Relaxed structures: Fm-3m AcH2(110) on I-42d CuAlSe2(101)

4 cells of AcH2(110) on 3 of CuAlSe2(101), with [1-11] along [1-3-1]; the film is strained by +4.6% and +0.2% in the plane and −1.4% along its normal. The learned potential PET-MAD placed the film on the substrate, for up to three pairs of terminations. DFT then relaxed up to 6 Å on each side of the interface, with the rest of the substrate held and the rest of the film rigid, and the same atoms of each slab alone.

The interface (24 Ac, 30 Al, 30 Cu, 48 H and 60 Se atoms), relaxed in r2SCAN+rVV10:
192
Lattice="8.3629 6.1718 0 -8.3629 6.1718 0 0 0 50.4" pbc="T T F"
Se -6.954 5.327 7.576
Se -1.379 5.327 7.576
Se 4.197 5.327 7.576
Se 1.351 2.928 8.537
Se -1.437 9.099 8.537
Se 4.138 9.099 8.537
Al -6.021 7.01 8.823
Al -0.446 7.01 8.823
Al 5.13 7.01 8.823
Al -2.78 4.652 9.324
Al 2.795 4.652 9.324
Al 0.007 10.823 9.324
Se -4.081 6.588 10.079
Se 1.495 6.588 10.079
Se 7.07 6.588 10.079
Cu 0.175 2.303 10.519
Cu -2.612 8.474 10.519
Cu 2.963 8.474 10.519
Se -1.405 4.068 11.232
Se 4.17 4.068 11.232
Se 1.383 10.24 11.232
Cu -5.617 5.962 11.808
Cu -0.042 5.962 11.808
Cu 5.533 5.962 11.808
Se 1.403 1.677 12.504
Se -1.385 7.849 12.504
Se 4.191 7.849 12.504
Al -2.788 3.53 13.1
Al 2.788 3.53 13.1
Al 0 9.701 13.1
Se -4.17 5.387 13.722
Se 1.405 5.387 13.722
Se 6.98 5.387 13.722
Al 0 1.073 14.344
Al -2.788 7.245 14.344
Al 2.788 7.245 14.344
Se -1.394 2.926 14.955
Se -4.181 9.098 14.955
Se 1.394 9.098 14.955
Cu -5.575 4.789 15.588
Cu 0 4.789 15.588
Cu 5.575 4.789 15.588
Se -6.981 6.646 16.209
Se -1.405 6.646 16.209
Se 4.17 6.646 16.209
Cu -2.788 2.333 16.831
Cu 2.788 2.333 16.831
Cu 0 8.504 16.831
Se -4.181 4.195 17.463
Se 1.394 4.195 17.463
Se -1.394 10.367 17.463
Al -2.788 6.048 18.074
Al 2.788 6.048 18.074
Al 0 12.22 18.074
Se -1.382 1.734 18.696
Se -4.17 7.906 18.696
Se 1.405 7.906 18.696
Al 0 3.592 19.318
Al -2.788 9.763 19.318
Al 2.788 9.763 19.318
Se -6.969 5.444 19.93
Se -1.394 5.444 19.93
Se 4.181 5.444 19.93
Cu -5.575 7.307 20.562
Cu 0 7.307 20.562
Cu 5.575 7.307 20.562
Se 1.382 2.993 21.183
Se -1.405 9.165 21.183
Se 4.17 9.165 21.183
Cu -2.788 4.851 21.805
Cu 2.788 4.851 21.805
Cu 0 11.023 21.805
Se -4.181 6.714 22.437
Se 1.394 6.714 22.437
Se 6.969 6.714 22.437
Al 0 2.394 23.049
Al -2.788 8.566 23.049
Al 2.788 8.566 23.049
Se -1.382 4.252 23.67
Se 4.193 4.252 23.67
Se 1.405 10.424 23.67
Al -5.575 6.11 24.292
Al 0 6.11 24.292
Al 5.575 6.11 24.292
Se 1.394 1.791 24.904
Se -1.394 7.962 24.904
Se 4.181 7.962 24.904
Cu -2.788 3.654 25.536
Cu 2.788 3.654 25.536
Cu 0 9.825 25.536
Se -4.193 5.511 26.158
Se 1.382 5.511 26.158
Se 6.958 5.511 26.158
Cu 0.049 1.145 26.803
Cu -2.81 7.378 26.752
Cu 2.875 7.32 26.882
Se -1.368 3.036 27.349
Se 1.373 9.182 27.395
Se -4.14 9.251 27.387
Al -5.756 4.997 27.908
Al 0.096 4.802 28.028
Al 5.581 4.967 28.07
Se -1.298 6.703 28.487
Se -7.065 6.765 28.783
Se 4.214 6.797 28.874
Al 2.831 2.379 29.232
Al -2.814 2.589 29.181
Al -0.047 8.606 29.255
Se -4.38 4.32 29.739
Se 1.683 4.401 29.747
Se -1.409 10.474 29.927
Cu -2.996 6.28 29.971
Se -4.191 7.895 31.133
Se -1.51 2.952 31.164
Se 0.967 7.771 31.245
Cu 3.175 6.774 31.534
Cu -6.315 6.993 31.835
Cu -1.409 7.478 31.888
Cu -0.281 1.11 31.999
Cu 5.397 7.401 32.145
H 6.751 6.282 32.545
Ac 0.696 4.601 32.715
H -1.61 6.11 32.677
H -1.609 8.905 32.737
Ac 0.498 10.541 32.708
Ac 4.745 4.412 32.76
Ac -3.673 4.525 32.807
H -5.819 5.773 32.932
H 2.621 3.25 33.04
H 2.631 9.582 33.312
H -1.545 4.301 34.376
H 2.716 4.977 34.509
Ac 2.784 7.532 34.644
H 0.595 3.007 34.717
H 0.53 6.189 34.706
Ac -5.813 7.596 34.713
Ac -1.506 1.443 34.797
H -3.625 2.954 34.79
H -7.817 5.963 34.753
H -3.683 6.122 34.758
H 4.886 6.078 34.8
H -3.678 9.063 34.772
H 0.564 9.062 34.772
Ac -1.561 7.637 34.919
H -1.523 3.013 36.828
H 2.622 2.995 36.776
Ac -3.616 4.516 36.834
Ac 0.576 4.536 36.79
Ac 4.72 4.537 36.782
H -5.73 6.024 36.766
H -1.52 6.011 36.845
H 2.656 6.082 36.818
H 6.811 6.064 36.797
H -1.547 9.204 36.849
H 2.648 9.186 36.766
Ac 0.537 10.687 36.809
Ac -1.538 1.441 38.808
H -3.635 2.971 38.844
H 0.546 2.971 38.844
H -7.811 6.081 38.845
H -3.629 6.081 38.845
H 0.552 6.081 38.845
H 4.733 6.081 38.845
Ac -5.72 7.613 38.808
Ac -1.538 7.613 38.808
Ac 2.643 7.613 38.808
H -3.635 9.143 38.844
H 0.546 9.143 38.844
H -1.541 3.003 40.884
H 2.641 3.003 40.884
Ac -3.629 4.528 40.901
Ac 0.553 4.528 40.901
Ac 4.734 4.528 40.901
H -5.728 6.053 40.884
H -1.546 6.053 40.884
H 2.635 6.053 40.884
H 6.817 6.053 40.884
H -1.541 9.175 40.884
H 2.641 9.175 40.884
Ac 0.553 10.7 40.901
Ac -1.537 1.445 42.769
H -3.632 2.842 42.839
H 0.55 2.842 42.839
H -7.81 6.22 42.844
H -3.628 6.22 42.844
H 0.553 6.22 42.844
H 4.735 6.22 42.844
Ac -5.718 7.617 42.769
Ac -1.537 7.617 42.769
Ac 2.644 7.617 42.769
H -3.632 9.014 42.839
H 0.55 9.014 42.839

The strained slab of Fm-3m AcH2(110) alone (24 Ac and 48 H atoms), relaxed in r2SCAN+rVV10:
72
Lattice="8.3629 6.1718 0 -8.3629 6.1718 0 0 0 24" pbc="T T F"
H -1.643 3.111 6.954
H 2.538 3.111 6.954
H -5.826 5.914 6.956
H -1.644 5.914 6.956
H 2.537 5.914 6.956
H 6.719 5.914 6.956
H -1.643 9.282 6.954
H 2.538 9.282 6.954
Ac -3.735 4.512 7.073
Ac 0.447 4.512 7.073
Ac 4.628 4.512 7.073
Ac 0.447 10.684 7.073
Ac -1.644 1.425 8.903
H -3.736 2.95 8.926
H 0.446 2.95 8.926
H -7.916 6.072 8.927
H -3.735 6.072 8.927
H 0.447 6.072 8.927
H 4.628 6.072 8.927
Ac -5.826 7.597 8.903
Ac -1.644 7.597 8.903
Ac 2.537 7.597 8.903
H -3.736 9.122 8.926
H 0.446 9.122 8.926
H -1.644 2.978 10.975
H 2.537 2.978 10.975
Ac -3.735 4.51 10.995
Ac 0.446 4.51 10.995
Ac 4.628 4.51 10.995
H -5.826 6.042 10.974
H -1.645 6.042 10.974
H 2.537 6.042 10.974
H 6.718 6.042 10.974
H -1.644 9.15 10.975
H 2.537 9.15 10.975
Ac 0.446 10.681 10.995
Ac -1.643 1.423 12.984
H -3.74 2.952 13.02
H 0.442 2.952 13.02
H -7.915 6.062 13.021
H -3.734 6.062 13.021
H 0.448 6.062 13.021
H 4.629 6.062 13.021
Ac -5.824 7.594 12.984
Ac -1.643 7.594 12.984
Ac 2.539 7.594 12.984
H -3.74 9.124 13.02
H 0.442 9.124 13.02
H -1.645 2.984 15.06
H 2.537 2.984 15.06
Ac -3.733 4.51 15.077
Ac 0.448 4.51 15.077
Ac 4.63 4.51 15.077
H -5.832 6.034 15.06
H -1.651 6.034 15.06
H 2.531 6.034 15.06
H 6.712 6.034 15.06
H -1.645 9.156 15.06
H 2.537 9.156 15.06
Ac 0.448 10.681 15.077
Ac -1.641 1.426 16.945
Ac -5.823 7.598 16.945
Ac -1.641 7.598 16.945
Ac 2.54 7.598 16.945
H -3.736 2.823 17.015
H 0.446 2.823 17.015
H -7.914 6.201 17.02
H -3.733 6.201 17.02
H 0.449 6.201 17.02
H 4.63 6.201 17.02
H -3.736 8.995 17.015
H 0.445 8.995 17.015

The interface (24 Ac, 30 Al, 30 Cu, 48 H and 60 Se atoms), relaxed in r2SCAN+rVV10:
192
Lattice="8.3629 6.1718 0 -8.3629 6.1718 0 0 0 50.4" pbc="T T F"
Se -1.771 1.655 7.564
Se -4.559 7.827 7.564
Se 1.016 7.827 7.564
Cu -0.116 0.36 8.348
Cu -2.904 6.532 8.348
Cu 2.671 6.532 8.348
Cu -0.342 2.908 8.901
Cu -3.129 9.079 8.901
Cu 2.446 9.079 8.901
Se -6.841 5.214 9.189
Se -1.266 5.214 9.189
Se 4.31 5.214 9.189
Al -5.476 7.189 9.641
Al 0.099 7.189 9.641
Al 5.674 7.189 9.641
Se 1.459 2.843 10.403
Se -1.329 9.015 10.403
Se 4.247 9.015 10.403
Al -2.781 4.758 10.995
Al 2.794 4.758 10.995
Al 0.006 10.93 10.995
Se -4.184 6.59 11.613
Se 1.391 6.591 11.613
Se 6.966 6.59 11.613
Cu 0 2.277 12.23
Cu -2.788 8.448 12.23
Cu 2.787 8.448 12.23
Se -1.405 4.128 12.86
Se 4.17 4.128 12.86
Se 1.382 10.3 12.86
Cu -5.575 5.986 13.482
Cu 0 5.986 13.482
Cu 5.575 5.986 13.482
Se 1.394 1.677 14.114
Se -1.394 7.849 14.114
Se 4.181 7.849 14.114
Al -2.788 3.53 14.725
Al 2.788 3.53 14.725
Al 0 9.701 14.725
Se -4.17 5.387 15.347
Se 1.405 5.387 15.347
Se 6.98 5.387 15.347
Al 0 1.073 15.969
Al -2.788 7.245 15.969
Al 2.788 7.245 15.969
Se -1.394 2.926 16.58
Se -4.181 9.098 16.58
Se 1.394 9.098 16.58
Cu -5.575 4.789 17.212
Cu 0 4.789 17.212
Cu 5.575 4.789 17.212
Se -6.981 6.646 17.834
Se -1.405 6.646 17.834
Se 4.17 6.646 17.834
Cu -2.788 2.333 18.456
Cu 2.788 2.333 18.456
Cu 0 8.504 18.456
Se -4.181 4.195 19.088
Se 1.394 4.195 19.088
Se -1.394 10.367 19.088
Al -2.788 6.048 19.699
Al 2.788 6.048 19.699
Al 0 12.22 19.699
Se -1.382 1.734 20.321
Se -4.17 7.906 20.321
Se 1.405 7.906 20.321
Al 0 3.592 20.943
Al -2.788 9.763 20.943
Al 2.788 9.763 20.943
Se -6.969 5.444 21.555
Se -1.394 5.444 21.555
Se 4.181 5.444 21.555
Cu -5.575 7.307 22.186
Cu 0 7.307 22.186
Cu 5.575 7.307 22.186
Se 1.382 2.993 22.808
Se -1.405 9.165 22.808
Se 4.17 9.165 22.808
Cu -2.788 4.851 23.43
Cu 2.788 4.851 23.43
Cu 0 11.023 23.43
Se -4.181 6.714 24.062
Se 1.394 6.714 24.062
Se 6.969 6.714 24.062
Al 0 2.394 24.674
Al -2.788 8.566 24.674
Al 2.788 8.566 24.674
Se -1.382 4.252 25.295
Se 4.193 4.252 25.295
Se 1.405 10.424 25.295
Al -5.575 6.11 25.917
Al 0 6.11 25.917
Al 5.575 6.11 25.917
Se 1.428 1.781 26.543
Se 4.119 7.932 26.517
Se -1.409 7.98 26.558
Cu -2.917 3.653 27.008
Cu 2.861 3.62 27.25
Cu 0.059 9.81 27.207
Se -4.092 5.573 27.728
Se 1.34 5.449 27.798
Se 6.957 5.478 27.784
Cu 2.568 7.398 28.289
Cu 0.18 1.026 28.509
Cu -2.859 7.519 28.498
Se -1.306 2.997 28.626
Se 1.322 9.231 29.187
Se 3.982 3.106 29.423
Al -5.299 4.64 29.546
Al -0.278 4.925 29.522
Al 5.453 4.989 29.582
Se 4.139 6.908 30.002
Se -1.304 6.924 30.209
Se -6.675 6.474 30.262
Al -2.176 2.199 30.667
Al 0.821 10.346 31.406
Se -3.893 4.043 31.468
Se 0.572 3.999 31.632
Al 3.069 4.049 31.639
Se -1.615 10.832 31.599
Ac -3.576 7.032 32.422
H 2.908 2.584 32.623
Ac 0.54 7.006 32.73
Ac 0.201 1.017 32.814
Ac 4.666 6.951 33.01
H 2.615 8.248 33.019
H -1.604 5.839 33.184
H -1.744 2.269 33.315
H -1.537 8.13 33.25
H -5.789 6.298 33.462
H 6.724 6.461 34.539
Ac 2.57 10.201 34.511
H -3.681 5.557 34.623
H 2.619 6.463 34.578
H -3.728 8.511 34.649
H 0.531 8.546 34.748
H 0.491 11.575 34.737
H 0.501 2.468 34.819
Ac -1.628 4.071 34.796
H 0.435 5.469 34.766
H 4.62 8.673 34.842
Ac -1.581 10.052 34.773
Ac 2.608 3.965 34.865
H 4.701 5.242 34.859
H -5.809 5.48 36.691
H -1.583 8.48 36.748
H 2.596 8.556 36.72
Ac 0.427 0.798 36.827
H -1.642 2.335 36.777
H 2.537 2.268 36.762
H 6.737 5.429 36.839
H -1.595 5.555 36.831
Ac -3.71 6.995 36.823
Ac 0.539 7.005 36.827
Ac 4.653 6.978 36.83
H 2.586 5.449 36.868
H 0.476 2.361 38.835
Ac -1.614 3.893 38.798
Ac 2.567 3.893 38.798
H -3.711 5.423 38.834
H 0.47 5.423 38.834
H 4.652 5.423 38.834
H -3.705 8.533 38.835
H 0.476 8.533 38.835
H 4.658 8.533 38.835
Ac -1.614 10.065 38.798
Ac 2.567 10.065 38.798
H 0.47 11.595 38.834
Ac 0.477 0.809 40.891
H -1.622 2.333 40.874
H 2.559 2.333 40.874
H -5.798 5.455 40.874
H -1.616 5.455 40.874
H 2.565 5.455 40.874
H 6.747 5.455 40.874
Ac -3.705 6.98 40.891
Ac 0.477 6.98 40.891
Ac 4.658 6.98 40.891
H -1.622 8.505 40.874
H 2.559 8.505 40.874
H 0.477 2.5 42.834
Ac -1.613 3.897 42.759
Ac 2.569 3.897 42.759
H -3.708 5.294 42.829
H 0.474 5.294 42.829
H 4.655 5.294 42.829
H -3.704 8.672 42.834
H 0.477 8.672 42.834
H 4.659 8.672 42.834
Ac -1.613 10.069 42.759
Ac 2.569 10.069 42.759
H 0.474 11.466 42.829
